Relaxed structures from a DFT study of benzene adsorbed on α-cristobalite SiO2(101) with 4.9 single silanols per nm²

They can include metastable forms and reference structures, such as a clean host or a free molecule. Learned potentials proposed many of the starting structures, and made any amorphous part.

A slab (C6H22O64Si32), relaxed in r2SCAN+rVV10 with the first 40 atoms held:
124
Lattice="12.8567 0 0 -2.0524 12.6918 0 0 0 29" pbc="T T F"
H 7.08 2.814 5
H 3.353 5.987 5
H -0.375 9.16 5
H 8.755 12.333 5
H 1.73 0.184 5.474
H 10.859 3.357 5.474
H 7.132 6.53 5.474
H 3.405 9.703 5.474
O 5.86 1.102 6.332
O 2.133 4.275 6.332
O 11.262 7.448 6.332
O 7.535 10.621 6.332
Si 6.589 2.542 6.355
Si 2.862 5.715 6.355
Si -0.866 8.888 6.355
Si 8.264 12.061 6.355
Si 2.254 0.294 6.843
O 9.267 0.518 6.773
Si 11.383 3.467 6.843
O 5.539 3.691 6.773
Si 7.656 6.64 6.843
O 1.812 6.864 6.773
Si 3.929 9.813 6.843
O 10.941 10.037 6.773
O 0 2.816 6.898
O 9.129 5.989 6.898
O 5.402 9.162 6.898
O 1.675 12.335 6.898
Si 5.232 0.017 7.345
O 2.383 1.84 7.29
Si 1.505 3.19 7.345
O 11.512 5.013 7.29
Si 10.634 6.363 7.345
O 7.785 8.186 7.29
Si 6.907 9.536 7.345
O 4.058 11.358 7.29
O 7.806 2.577 7.414
O 4.078 5.75 7.414
O 0.351 8.923 7.414
O 9.48 12.096 7.414
Si 10.776 11.238 7.848
Si 9.107 1.72 7.853
O 10.408 2.677 7.863
Si 5.377 4.892 7.855
O 6.68 5.846 7.864
Si 1.649 8.067 7.855
O 2.955 9.018 7.864
O -0.774 12.188 7.866
O 5.27 0.634 8.834
O 1.528 3.823 8.828
O 10.668 7.005 8.822
O 6.921 10.167 8.829
O 10.532 10.66 9.335
O 8.934 1.155 9.356
O 5.181 4.328 9.358
O 1.443 7.522 9.363
O 0.112 2.119 10.24
O 9.207 5.315 10.201
O 5.473 8.496 10.249
O 1.759 11.659 10.247
Si 4.615 0.375 10.282
Si 0.874 3.548 10.272
Si 9.986 6.733 10.251
Si 6.257 9.916 10.274
O 3.596 1.589 10.601
O -0.163 4.738 10.619
O 8.954 7.925 10.589
O 5.246 11.122 10.623
Si 9.405 1.364 10.893
Si 5.653 4.523 10.898
Si 1.91 7.703 10.904
Si 11.043 10.83 10.859
O -0.343 10.189 11.006
O 10.877 0.754 11.145
O 7.133 3.926 11.126
O 3.384 7.091 11.123
O 9.518 2.929 11.281
O 5.752 6.085 11.299
O -1.678 12.384 11.276
O 5.763 0.381 11.417
Si 12.432 1.091 11.382
O 2.036 3.572 11.397
Si 8.679 4.303 11.36
O 11.141 6.741 11.386
Si 4.926 7.469 11.384
O 2.01 9.253 11.357
O 7.424 9.913 11.394
Si 1.17 10.636 11.358
Si -0.397 5.876 11.746
Si 8.738 9.042 11.742
O 8.348 0.592 11.83
Si 3.357 2.703 11.752
O 4.617 3.714 11.842
O 0.87 6.877 11.833
O 10.012 10.036 11.822
Si 5.058 12.245 11.786
O -0.177 1.772 12.844
O 8.894 5.035 12.806
O 5.089 8.168 12.848
O 1.317 11.453 12.755
H 0.738 1.744 13.158
O 3.015 1.957 13.159
H 9.788 4.973 13.17
O -0.743 5.183 13.18
H 8.666 7.373 13.231
H 5.987 8.23 13.197
O 8.446 8.311 13.167
O 4.948 11.55 13.241
H 3.353 1.057 13.256
H 4.657 10.633 13.269
H -0.38 4.307 13.35
H 1.151 10.99 13.588
H -1.292 8.368 13.673
H 1.037 7.85 14.341
C -0.743 9.053 14.309
H 10.488 10.446 14.45
C 0.566 8.764 14.682
C -1.35 10.227 14.744
C 1.272 9.657 15.486
C -0.646 11.118 15.547
H 2.293 9.436 15.773
C 0.666 10.836 15.916
H -1.119 12.034 15.883
H 1.218 11.531 16.537

A slab (C6H22O64Si32), relaxed in r2SCAN+rVV10 with the first 40 atoms held:
124
Lattice="12.8567 0 0 -2.0524 12.6918 0 0 0 29" pbc="T T F"
H 7.08 2.814 5
H 3.353 5.987 5
H -0.375 9.16 5
H 8.755 12.333 5
H 1.73 0.184 5.474
H 10.859 3.357 5.474
H 7.132 6.53 5.474
H 3.405 9.703 5.474
O 5.86 1.102 6.332
O 2.133 4.275 6.332
O 11.262 7.448 6.332
O 7.535 10.621 6.332
Si 6.589 2.542 6.355
Si 2.862 5.715 6.355
Si -0.866 8.888 6.355
Si 8.264 12.061 6.355
Si 2.254 0.294 6.843
O 9.267 0.518 6.773
Si 11.383 3.467 6.843
O 5.539 3.691 6.773
Si 7.656 6.64 6.843
O 1.812 6.864 6.773
Si 3.929 9.813 6.843
O 10.941 10.037 6.773
O 0 2.816 6.898
O 9.129 5.989 6.898
O 5.402 9.162 6.898
O 1.675 12.335 6.898
Si 5.232 0.017 7.345
O 2.383 1.84 7.29
Si 1.505 3.19 7.345
O 11.512 5.013 7.29
Si 10.634 6.363 7.345
O 7.785 8.186 7.29
Si 6.907 9.536 7.345
O 4.058 11.358 7.29
O 7.806 2.577 7.414
O 4.078 5.75 7.414
O 0.351 8.923 7.414
O 9.48 12.096 7.414
Si 1.647 8.064 7.85
Si 9.105 1.717 7.852
O 10.406 2.674 7.864
Si 5.378 4.893 7.853
O 6.68 5.847 7.864
O 2.954 9.015 7.866
Si 10.782 11.239 7.852
O -0.774 12.196 7.862
O 5.26 0.658 8.825
O 1.539 3.838 8.82
O 10.627 6.997 8.831
O 6.941 10.166 8.828
O 8.913 1.127 9.344
O 1.415 7.49 9.341
O 5.186 4.328 9.356
O 10.611 10.675 9.355
O 0.06 2.175 10.206
O 1.788 11.657 10.238
Si 4.601 0.395 10.268
Si 0.855 3.585 10.252
O 9.185 5.369 10.303
Si 9.981 6.781 10.294
O 5.478 8.514 10.252
Si 6.279 9.924 10.274
O 3.566 1.588 10.61
O -0.16 4.791 10.586
O 8.986 8.001 10.649
O 5.259 11.139 10.588
Si 9.392 1.348 10.876
Si 5.652 4.528 10.895
Si 1.92 7.671 10.867
Si 11.091 10.901 10.887
O 3.39 7.029 11.035
O 10.867 0.744 11.12
O 7.119 3.911 11.147
O -0.297 10.284 11.142
O 9.502 2.917 11.226
O 5.756 6.089 11.3
Si 4.913 7.466 11.348
O 2.062 9.23 11.267
O -1.642 12.471 11.253
O 5.759 0.425 11.398
Si 12.409 1.141 11.354
O 2.01 3.583 11.385
Si 8.666 4.289 11.4
O 11.169 6.784 11.391
O 7.426 9.944 11.409
Si 1.257 10.625 11.379
Si 3.332 2.723 11.741
Si -0.386 5.901 11.748
Si 5.032 12.251 11.743
O 8.348 0.564 11.835
O 4.599 3.725 11.83
O 0.895 6.887 11.844
Si 8.778 9.134 11.798
O 10.034 10.149 11.84
O -0.235 1.855 12.808
O 5.095 8.246 12.766
O 1.503 11.307 12.84
O 8.845 4.881 12.9
H 0.66 1.798 13.169
O 2.995 2.025 13.175
H -0.469 4.225 13.23
H 9.746 5.074 13.189
O -0.712 5.156 13.158
H 2.417 11.283 13.155
O 4.694 11.507 13.154
H 3.364 1.151 13.34
O 8.649 8.499 13.279
H 5.076 10.629 13.275
H 7.862 7.979 13.471
H 4.851 7.784 13.581
H 6.35 4.478 14.096
H 3.896 4.749 14.311
C 5.939 5.338 14.611
C 4.562 5.493 14.73
H 7.868 6.159 15.058
C 6.796 6.29 15.153
C 4.041 6.606 15.388
H 2.968 6.727 15.479
C 6.279 7.402 15.811
C 4.9 7.561 15.928
H 6.948 8.145 16.229
H 4.495 8.426 16.439

A slab (C6H22O64Si32), relaxed in r2SCAN+rVV10 with the first 40 atoms held:
124
Lattice="12.8567 0 0 -2.0524 12.6918 0 0 0 29" pbc="T T F"
H 7.08 2.814 5
H 3.353 5.987 5
H -0.375 9.16 5
H 8.755 12.333 5
H 1.73 0.184 5.474
H 10.859 3.357 5.474
H 7.132 6.53 5.474
H 3.405 9.703 5.474
O 5.86 1.102 6.332
O 2.133 4.275 6.332
O 11.262 7.448 6.332
O 7.535 10.621 6.332
Si 6.589 2.542 6.355
Si 2.862 5.715 6.355
Si -0.866 8.888 6.355
Si 8.264 12.061 6.355
Si 2.254 0.294 6.843
O 9.267 0.518 6.773
Si 11.383 3.467 6.843
O 5.539 3.691 6.773
Si 7.656 6.64 6.843
O 1.812 6.864 6.773
Si 3.929 9.813 6.843
O 10.941 10.037 6.773
O 0 2.816 6.898
O 9.129 5.989 6.898
O 5.402 9.162 6.898
O 1.675 12.335 6.898
Si 5.232 0.017 7.345
O 2.383 1.84 7.29
Si 1.505 3.19 7.345
O 11.512 5.013 7.29
Si 10.634 6.363 7.345
O 7.785 8.186 7.29
Si 6.907 9.536 7.345
O 4.058 11.358 7.29
O 7.806 2.577 7.414
O 4.078 5.75 7.414
O 0.351 8.923 7.414
O 9.48 12.096 7.414
Si 9.101 1.718 7.849
O 10.408 2.669 7.866
Si 5.38 4.893 7.853
O 6.68 5.85 7.862
Si 1.65 8.065 7.855
O 2.953 9.019 7.864
Si 10.779 11.24 7.854
O -0.773 12.191 7.864
O 5.246 0.646 8.83
O 1.54 3.804 8.835
O 10.659 6.995 8.828
O 6.941 10.178 8.822
O 8.86 1.138 9.336
O 5.21 4.326 9.355
O 1.457 7.5 9.358
O 10.574 10.691 9.361
O 9.233 5.295 10.238
O 5.468 8.498 10.202
Si 4.582 0.402 10.277
O 0.076 2.144 10.256
Si 0.884 3.551 10.284
Si 10 6.722 10.269
Si 6.256 9.911 10.251
O 1.74 11.677 10.255
O 3.575 1.613 10.623
O -0.131 4.769 10.599
O 8.963 7.914 10.611
O 5.232 11.11 10.589
Si 9.368 1.314 10.861
Si 5.678 4.542 10.892
Si 1.925 7.699 10.897
Si 11.039 10.874 10.902
O 10.837 0.669 11.016
O 3.404 7.099 11.133
O -0.345 10.262 11.126
O 7.147 3.928 11.153
O 9.506 2.87 11.267
O 5.794 6.11 11.27
O 2.028 9.262 11.293
O 5.748 0.397 11.398
Si 12.35 1.115 11.364
O 2.032 3.556 11.419
Si 8.703 4.266 11.382
O 11.158 6.745 11.398
Si 4.95 7.48 11.36
O 7.409 9.912 11.388
Si 1.197 10.643 11.386
O -1.717 12.425 11.35
Si 8.73 9.048 11.742
Si 5.012 12.222 11.746
O 8.335 0.528 11.829
Si 3.383 2.734 11.787
O 4.616 3.779 11.83
Si -0.373 5.881 11.75
O 0.884 6.896 11.841
O 9.997 10.048 11.827
O 12.503 1.922 12.767
O 8.955 4.946 12.843
O 5.171 8.206 12.807
O 1.357 11.335 12.853
O 3.28 2.043 13.244
H 9.871 4.918 13.155
O -0.712 5.137 13.159
H 6.064 8.141 13.171
O 8.389 8.353 13.175
H 4.944 10.549 13.232
H 2.255 11.403 13.201
O 4.723 11.486 13.169
H 2.963 1.136 13.279
H -0.362 4.243 13.264
H 8.758 7.479 13.346
H 12.33 1.46 13.598
H 7.899 11.433 13.686
H 10.232 10.868 14.292
C 8.474 12.1 14.318
H 8.926 0.825 14.518
C 9.786 11.784 14.656
C 9.948 0.585 14.785
C 10.526 12.653 15.454
C 10.686 1.451 15.585
H -1.306 12.411 15.712
C 12.003 1.142 15.918
H 10.237 2.369 15.947
H -0.277 1.819 16.536

A slab (C6H22O64Si32), relaxed in r2SCAN+rVV10 with the first 40 atoms held:
124
Lattice="12.8567 0 0 -2.0524 12.6918 0 0 0 29" pbc="T T F"
H 7.08 2.814 5
H 3.353 5.987 5
H -0.375 9.16 5
H 8.755 12.333 5
H 1.73 0.184 5.474
H 10.859 3.357 5.474
H 7.132 6.53 5.474
H 3.405 9.703 5.474
O 5.86 1.102 6.332
O 2.133 4.275 6.332
O 11.262 7.448 6.332
O 7.535 10.621 6.332
Si 6.589 2.542 6.355
Si 2.862 5.715 6.355
Si -0.866 8.888 6.355
Si 8.264 12.061 6.355
Si 2.254 0.294 6.843
O 9.267 0.518 6.773
Si 11.383 3.467 6.843
O 5.539 3.691 6.773
Si 7.656 6.64 6.843
O 1.812 6.864 6.773
Si 3.929 9.813 6.843
O 10.941 10.037 6.773
O 0 2.816 6.898
O 9.129 5.989 6.898
O 5.402 9.162 6.898
O 1.675 12.335 6.898
Si 5.232 0.017 7.345
O 2.383 1.84 7.29
Si 1.505 3.19 7.345
O 11.512 5.013 7.29
Si 10.634 6.363 7.345
O 7.785 8.186 7.29
Si 6.907 9.536 7.345
O 4.058 11.358 7.29
O 7.806 2.577 7.414
O 4.078 5.75 7.414
O 0.351 8.923 7.414
O 9.48 12.096 7.414
Si 5.373 4.892 7.848
Si 9.104 1.721 7.854
O 10.409 2.672 7.865
O 6.68 5.842 7.866
Si 1.653 8.066 7.853
O 2.954 9.023 7.862
Si 10.779 11.238 7.855
O -0.774 12.192 7.864
O 5.268 0.658 8.822
O 1.519 3.819 8.83
O 10.671 6.98 8.834
O 6.933 10.17 8.828
O 5.133 4.315 9.337
O 8.897 1.173 9.362
O 1.479 7.502 9.355
O 10.584 10.674 9.358
O 9.216 5.311 10.249
O 5.517 8.462 10.235
O 1.749 11.664 10.201
Si 4.585 0.388 10.251
O 0.07 2.152 10.254
Si 0.857 3.57 10.277
Si 10.018 6.72 10.283
Si 6.277 9.892 10.27
O 3.557 1.583 10.59
O -0.153 4.778 10.626
O 8.998 7.934 10.602
O 5.238 11.08 10.616
Si 9.365 1.353 10.902
Si 5.643 4.485 10.861
Si 1.952 7.712 10.892
Si 11.056 10.868 10.897
O 7.114 3.844 11.01
O 10.838 0.74 11.12
O 3.424 7.101 11.143
O -0.321 10.27 11.126
O 5.779 6.039 11.277
O 2.067 9.278 11.278
O -1.7 12.431 11.298
O 5.739 0.391 11.387
Si 12.379 1.121 11.386
O 9.464 2.902 11.355
O 2.025 3.567 11.397
Si 8.627 4.287 11.36
O 11.168 6.729 11.416
Si 4.979 7.438 11.38
O 7.438 9.916 11.396
Si 1.225 10.65 11.359
Si 3.339 2.698 11.746
Si 5.006 12.217 11.744
O 8.325 0.525 11.83
O 4.612 3.693 11.826
Si -0.342 5.903 11.787
O 0.896 6.942 11.831
Si 8.76 9.049 11.751
O 10.019 10.061 11.841
O 8.783 5.102 12.757
O 5.225 8.124 12.84
O 1.441 11.381 12.805
O 12.535 1.815 12.852
H 3.266 1.026 13.232
H 0.575 1.884 13.203
O 3.05 1.964 13.169
O -0.448 5.215 13.246
H 6.139 8.093 13.157
O 8.418 8.305 13.16
H 2.333 11.316 13.172
O 4.664 11.521 13.178
H 12.084 4.311 13.283
H 8.761 7.407 13.26
H 5.021 10.641 13.34
H 8.61 4.645 13.591
H 6.197 1.998 13.665
H 8.518 1.415 14.302
C 6.769 2.661 14.302
H 5.179 4.092 14.476
C 8.075 2.337 14.657
C 6.195 3.845 14.757
C 8.812 3.203 15.461
C 6.93 4.709 15.562
H 9.831 2.955 15.732
C 8.24 4.391 15.912
H 6.484 5.632 15.914
H 8.816 5.066 16.533
